Relaxed surfaces of RuW7Zr24N48 (Cm)

Miller indices refer to the conventional cell with roughly a = 10.6 Å, b = 17.2 Å, c = 10.9 Å, beta = 90.0°. A slab's termination, or an adsorbate's site, needn't be the most stable one. Unless it was free, the lattice is the bulk crystal's, which may come from another functional.

A (021) slab (96 N, 2 Ru, 14 W and 48 Zr atoms, net moment 4 μB), relaxed in r2SCAN with the first 64 atoms held:
160
Lattice="10.6356 0 0 -5.3191 13.8914 0 0 0 27.9326" pbc="T T F"
N 3.839 2.653 11.541
N 9.161 2.658 11.562
N -1.473 9.605 11.555
N 3.843 9.597 11.551
N 1.184 2.983 11.804
N 6.495 2.98 11.812
N 1.188 9.93 11.815
N 6.502 9.904 11.788
Zr 2.365 1.242 12.01
Zr 7.695 1.238 12.001
Zr -2.935 8.168 11.971
Zr 2.375 8.178 12.002
N 1.452 6.135 12.534
N 6.77 6.144 12.523
N -3.871 13.099 12.539
N 1.442 13.089 12.531
W -0.433 6.243 12.604
W 4.885 6.237 12.611
W -0.44 13.193 12.613
W 4.88 13.19 12.611
N 3.965 4.777 13.245
N -1.348 11.731 13.243
N 3.973 11.726 13.241
Zr -0.262 2.879 13.315
Zr 5.019 2.871 13.278
N -1.343 4.791 13.251
Zr -0.284 9.83 13.3
Zr 5.041 9.823 13.29
N 4.133 0.661 13.682
N 9.458 0.65 13.674
N -1.156 7.6 13.67
N 4.162 7.593 13.679
N 1.444 1.4 14.264
N 6.801 1.389 14.255
N 1.504 8.33 14.256
N 6.822 8.335 14.251
Zr 2.383 6.076 14.631
Zr 7.693 6.108 14.633
Zr -2.954 13.064 14.641
Zr 2.376 13.055 14.639
N 1.286 4.162 14.651
N 6.614 4.207 14.691
N -4.004 11.15 14.677
N 1.317 11.146 14.691
W 7.528 2.746 15.322
Ru 2.255 2.753 15.329
W -3.088 9.693 15.317
W 2.229 9.687 15.325
N 9.411 2.846 15.402
N 4.084 2.858 15.411
N -1.203 9.787 15.402
N 4.115 9.791 15.396
Zr -0.262 0.826 15.924
Zr 5.019 0.788 15.926
Zr -0.277 7.747 15.929
Zr 5.034 7.759 15.933
N -1.475 6.004 16.119
N 3.845 6.01 16.126
N -1.48 12.94 16.123
N 3.841 12.962 16.123
N 1.184 6.307 16.361
N 6.506 6.339 16.379
N -4.135 13.273 16.381
N 1.176 13.28 16.377
N 1.327 6.432 7.644
N 6.634 6.426 7.619
N -3.949 13.366 7.642
N 1.346 13.384 7.637
N 1.337 2.646 7.842
N 6.643 2.653 7.837
N 1.28 9.6 7.868
N 6.626 9.562 7.868
Zr 2.185 4.511 8.102
Zr 7.483 4.515 8.094
Zr -3.146 11.436 8.107
Zr 2.162 11.459 8.096
Ru 7.41 7.972 8.315
W 2.102 1.044 8.392
W 7.415 1.05 8.387
W 2.068 7.996 8.396
N 9.242 1.04 8.609
N 3.928 1.06 8.618
N -1.465 7.936 8.557
N 3.892 8.015 8.615
N -1.481 4.434 9.236
Zr -0.284 6.228 9.229
Zr 5.069 6.334 9.232
N -1.477 11.405 9.244
N 3.838 11.402 9.228
Zr -0.29 13.233 9.231
Zr 5.032 13.213 9.226
N 3.834 4.46 9.266
N 1.121 4.668 9.791
N 6.447 4.673 9.789
N -4.189 11.605 9.794
N 1.136 11.632 9.8
Zr 0.006 2.826 9.94
Zr 5.319 2.848 9.923
Zr 5.332 9.748 9.923
N 6.519 7.809 10.048
Zr 0.034 9.809 9.96
N 1.251 0.894 10.065
N 6.572 0.9 10.061
N 1.222 7.846 10.069
N -1.384 6.536 11.066
N 3.929 6.544 11.092
N -1.385 13.483 11.083
N 3.935 13.477 11.078
Zr 2.674 4.493 11.265
Zr 7.978 4.49 11.269
Zr -2.654 11.432 11.271
Zr 2.682 11.441 11.267
Zr 0.003 4.476 16.646
Zr 5.336 4.513 16.677
Zr 0.008 11.433 16.665
Zr 5.321 11.444 16.658
N 1.255 2.402 16.816
N 6.571 2.458 16.85
N 6.597 9.398 16.847
N 1.275 9.386 16.851
N 3.907 1.138 17.859
N 9.217 1.153 17.868
N -1.41 8.087 17.864
N 3.907 8.091 17.869
Zr 2.662 6.149 17.991
Zr 7.995 6.147 17.997
Zr -2.652 13.087 17.997
Zr 2.669 13.098 17.996
N -1.534 4.309 18.13
N 3.79 4.328 18.146
N -1.531 11.258 18.143
N 3.784 11.26 18.136
Zr 2.383 2.702 18.663
Zr 7.678 2.711 18.704
N 1.175 4.513 18.653
N 6.496 4.54 18.695
Zr -2.951 9.653 18.703
Zr 2.367 9.654 18.706
N -4.14 11.476 18.691
N 1.177 11.475 18.688
N 1.251 1.021 19.31
N 6.575 0.993 19.321
N 1.262 7.923 19.307
N 6.572 7.952 19.333
W 4.748 0.991 19.539
W 10.061 1.004 19.541
W -0.563 7.933 19.538
W 4.745 7.943 19.549
Zr -0.484 4.467 19.819
Zr 4.824 4.481 19.841
Zr -0.491 11.421 19.836
Zr 4.823 11.422 19.831
N -1.336 6.328 20.077
N 3.974 6.341 20.1
N -1.349 13.283 20.086
N 3.977 13.286 20.082
N 4.001 2.55 20.282
N 9.306 2.556 20.295
N -1.302 9.492 20.294
N 3.991 9.5 20.297
